Relaxed surfaces of In3S2Se2 (R-3m)

Miller indices refer to the conventional cell with roughly a = 3.9 Å, c = 37.8 Å. A slab's termination, or an adsorbate's site, needn't be the most stable one. Unless it was free, the lattice is the bulk crystal's, which may come from another functional.

A (0001) slab (In3S2Se2), relaxed in r2SCAN+rVV10:
7
Lattice="3.92 0 0 -1.96 3.3949 0 0 0 23.7241" pbc="T T F"
Se 0 0 7.163
In 0 2.263 8.498
S 1.96 1.132 10.336
In 0 0 11.862
S 0 2.263 13.388
In 1.96 1.132 15.226
Se 0 0 16.561
